Relaxed structures: Fm-3m Pt(100) on P42/mcm AgTaF6(001)

13 cells of Pt(100) on 4 of AgTaF6(001), with [05-1] along [100]; the film is strained by −1.3% and −1.3% in the plane and +2.1% along its normal. The learned potential PET-MAD placed the film on the substrate, for up to three pairs of terminations. DFT then relaxed up to 6 Å on each side of the interface, with the rest of the substrate held and the rest of the film rigid, and the same atoms of each slab alone.

The interface (Ag16F96Pt78Ta16), relaxed in r2SCAN+rVV10:
206
Lattice="9.9017 0 0 0 9.9017 0 0 0 43.2" pbc="T T F"
F 1.515 1.601 6.903
F 6.466 1.601 6.903
F 3.444 8.215 6.876
F 8.395 8.215 6.876
Ag 4.938 9.872 6.915
Ag 9.889 9.872 6.915
F 3.377 3.413 6.98
F 8.328 3.413 6.98
F 1.556 6.421 6.972
F 6.507 6.421 6.972
Ta 2.377 2.606 8.332
Ta 7.328 2.606 8.332
Ta 2.572 7.228 8.312
Ta 7.523 7.228 8.312
F 1.014 3.895 8.408
F 5.965 3.895 8.408
F 3.929 5.933 8.391
F 8.88 5.933 8.391
F 3.671 1.172 8.499
F 8.622 1.172 8.499
F 1.297 8.677 8.473
F 6.248 8.677 8.473
F 3.621 8.28 9.542
F 8.572 8.28 9.542
F 1.346 1.55 9.572
F 6.297 1.55 9.572
F 3.324 3.495 9.71
F 8.275 3.495 9.71
F 1.631 6.356 9.704
F 6.582 6.356 9.704
Ag 4.936 4.941 10.691
Ag 9.887 4.941 10.691
Ag 4.923 9.88 10.721
Ag 9.874 9.88 10.721
F 3.435 1.516 11.685
F 8.386 1.516 11.685
F 1.516 3.435 11.685
F 6.466 3.435 11.685
F 3.435 6.466 11.685
F 8.386 6.466 11.685
F 1.516 8.386 11.685
F 6.466 8.386 11.685
F 1.121 1.121 13.024
F 6.072 1.121 13.024
Ta 2.475 2.475 13.024
Ta 7.426 2.475 13.024
F 3.829 3.829 13.024
F 8.78 3.829 13.024
F 1.121 6.072 13.024
F 6.072 6.072 13.024
Ta 2.475 7.426 13.024
Ta 7.426 7.426 13.024
F 3.829 8.78 13.024
F 8.78 8.78 13.024
F 3.435 1.516 14.363
F 8.386 1.516 14.363
F 1.516 3.435 14.363
F 6.466 3.435 14.363
F 3.435 6.466 14.363
F 8.386 6.466 14.363
F 1.516 8.386 14.363
F 6.466 8.386 14.363
Ag 0 0 15.343
Ag 4.951 0 15.343
Ag 0 4.951 15.343
Ag 4.951 4.951 15.343
F 1.516 1.516 16.323
F 6.466 1.516 16.323
F 3.435 3.435 16.323
F 8.386 3.435 16.323
F 1.516 6.466 16.323
F 6.466 6.466 16.323
F 3.435 8.386 16.323
F 8.386 8.386 16.323
F 3.829 1.121 17.663
F 8.78 1.121 17.663
Ta 2.475 2.475 17.663
Ta 7.426 2.475 17.663
F 1.121 3.829 17.663
F 6.072 3.829 17.663
F 3.829 6.072 17.663
F 8.78 6.072 17.663
Ta 2.475 7.426 17.663
Ta 7.426 7.426 17.663
F 1.121 8.78 17.663
F 6.072 8.78 17.663
F 6.532 1.486 19.024
F 3.454 3.431 18.985
F 8.412 3.45 18.968
F 1.516 6.41 18.953
F 6.499 6.413 18.982
F 8.373 8.376 19.016
F 1.603 1.505 19.053
F 3.396 8.334 19.063
Ag 9.705 0.196 19.969
Ag 4.565 0.323 19.99
Ag 4.712 5.22 19.997
Ag 9.69 5.167 20.047
F 6.263 3.57 20.791
F 6.052 8.399 20.757
F 1.379 3.656 21.038
F 0.924 8.123 20.995
F 8.2 6.67 21.096
F 8.522 2.008 21.182
F 3.018 6.349 21.19
F 3.62 2.153 21.366
F 1.236 1.045 21.834
F 6.065 1.081 21.864
F 3.299 8.95 21.895
F 8.315 9.213 22.016
Ta 7.078 2.626 22.242
Ta 7.108 7.781 22.208
F 5.88 6.255 22.306
Ta 2.108 7.555 22.371
Ta 2.128 2.609 22.453
F 8.122 4.231 22.556
F 0.871 6.12 22.753
F 3.032 4.134 23.132
F 5.703 3.369 23.354
F 0.582 3.029 23.499
F 6.041 8.638 23.503
F 3.332 6.957 23.719
F 8.1 7.039 23.669
F 1.265 8.59 23.713
F 7.799 1.84 23.807
F 2.822 1.612 23.938
Ag 9.285 4.951 24.465
Ag 5.246 5.504 24.454
Pt 0.396 0.622 26.435
Pt 6.501 1.373 26.416
Pt 2.681 2.145 26.382
Pt 8.8 2.899 26.41
Pt 4.975 3.621 26.432
Pt 1.211 4.439 26.436
Pt 7.26 5.199 26.393
Pt 5.744 7.513 26.399
Pt 1.945 8.281 26.415
Pt 8.025 9.024 26.428
Pt 4.227 9.766 26.431
Pt 3.417 5.973 26.453
Pt 9.574 6.788 26.456
Pt 2.317 0.257 28.383
Pt 8.407 1.024 28.38
Pt 4.604 1.773 28.374
Pt 0.796 2.532 28.378
Pt 6.889 3.294 28.375
Pt 3.072 4.045 28.377
Pt 9.16 4.823 28.36
Pt 5.371 5.578 28.358
Pt 1.562 6.351 28.393
Pt 7.641 7.107 28.376
Pt 3.84 7.875 28.384
Pt 0.029 8.634 28.392
Pt 6.126 9.383 28.379
Pt 0.41 0.633 30.366
Pt 6.507 1.393 30.366
Pt 2.699 2.154 30.365
Pt 8.791 2.921 30.36
Pt 4.983 3.677 30.358
Pt 1.171 4.439 30.362
Pt 7.265 5.201 30.36
Pt 3.463 5.959 30.358
Pt 9.55 6.723 30.36
Pt 5.743 7.484 30.361
Pt 1.936 8.251 30.372
Pt 8.026 9.013 30.368
Pt 4.224 9.774 30.364
Pt 2.316 0.251 32.361
Pt 8.409 1.012 32.361
Pt 4.601 1.774 32.361
Pt 0.792 2.535 32.361
Pt 6.886 3.297 32.361
Pt 3.077 4.059 32.361
Pt 9.171 4.821 32.361
Pt 5.362 5.582 32.361
Pt 1.554 6.344 32.361
Pt 7.647 7.106 32.361
Pt 3.839 7.867 32.361
Pt 0.03 8.629 32.361
Pt 6.124 9.391 32.361
Pt 0.411 0.632 34.361
Pt 6.504 1.393 34.361
Pt 2.696 2.155 34.361
Pt 8.789 2.917 34.361
Pt 4.981 3.679 34.361
Pt 1.173 4.44 34.361
Pt 7.266 5.202 34.361
Pt 3.458 5.963 34.361
Pt 9.551 6.725 34.361
Pt 5.743 7.487 34.361
Pt 1.934 8.248 34.361
Pt 8.028 9.01 34.361
Pt 4.219 9.772 34.361
Pt 2.315 0.25 36.312
Pt 8.408 1.012 36.312
Pt 4.6 1.774 36.312
Pt 0.791 2.535 36.312
Pt 6.885 3.297 36.312
Pt 3.076 4.059 36.312
Pt 9.17 4.82 36.312
Pt 5.362 5.582 36.312
Pt 1.553 6.344 36.312
Pt 7.646 7.105 36.312
Pt 3.838 7.867 36.312
Pt 0.03 8.629 36.312
Pt 6.123 9.39 36.312

The strained slab of Fm-3m Pt(100) alone (Pt78), relaxed in r2SCAN+rVV10:
78
Lattice="9.9017 0 0 0 9.9017 0 0 0 23.04" pbc="T T F"
Pt 0.414 0.633 6.582
Pt 6.508 1.395 6.582
Pt 2.699 2.156 6.582
Pt 8.793 2.918 6.582
Pt 4.984 3.679 6.582
Pt 1.176 4.441 6.582
Pt 7.269 5.203 6.582
Pt 3.461 5.964 6.582
Pt 9.554 6.726 6.582
Pt 5.745 7.488 6.582
Pt 1.938 8.25 6.582
Pt 8.03 9.011 6.582
Pt 4.222 9.773 6.582
Pt 2.319 0.252 8.53
Pt 8.412 1.013 8.53
Pt 4.604 1.775 8.53
Pt 0.795 2.537 8.53
Pt 6.889 3.298 8.53
Pt 3.08 4.06 8.53
Pt 9.174 4.822 8.53
Pt 5.365 5.583 8.53
Pt 1.557 6.345 8.53
Pt 7.65 7.107 8.53
Pt 3.842 7.868 8.53
Pt 0.034 8.63 8.53
Pt 6.127 9.392 8.53
Pt 0.415 0.632 10.518
Pt 6.508 1.394 10.518
Pt 2.7 2.155 10.518
Pt 8.793 2.917 10.518
Pt 4.985 3.679 10.518
Pt 1.177 4.441 10.518
Pt 7.27 5.202 10.518
Pt 3.462 5.964 10.518
Pt 9.555 6.725 10.518
Pt 5.747 7.487 10.518
Pt 1.938 8.249 10.518
Pt 8.032 9.01 10.518
Pt 4.223 9.772 10.518
Pt 2.32 0.251 12.517
Pt 8.413 1.013 12.517
Pt 4.605 1.774 12.517
Pt 0.796 2.536 12.517
Pt 6.89 3.298 12.517
Pt 3.081 4.06 12.517
Pt 9.175 4.821 12.517
Pt 5.367 5.583 12.517
Pt 1.558 6.345 12.517
Pt 7.652 7.106 12.517
Pt 3.843 7.868 12.517
Pt 0.035 8.63 12.517
Pt 6.128 9.391 12.517
Pt 0.415 0.632 14.517
Pt 6.509 1.394 14.517
Pt 2.7 2.156 14.517
Pt 8.794 2.917 14.517
Pt 4.985 3.679 14.517
Pt 1.177 4.441 14.517
Pt 7.27 5.202 14.517
Pt 3.462 5.964 14.517
Pt 9.555 6.726 14.517
Pt 5.747 7.488 14.517
Pt 1.939 8.249 14.517
Pt 8.032 9.011 14.517
Pt 4.224 9.773 14.517
Pt 2.319 0.251 16.468
Pt 8.412 1.013 16.468
Pt 4.604 1.774 16.468
Pt 0.796 2.536 16.468
Pt 6.889 3.298 16.468
Pt 3.081 4.059 16.468
Pt 9.174 4.821 16.468
Pt 5.366 5.583 16.468
Pt 1.558 6.344 16.468
Pt 7.651 7.106 16.468
Pt 3.842 7.868 16.468
Pt 0.034 8.629 16.468
Pt 6.128 9.391 16.468
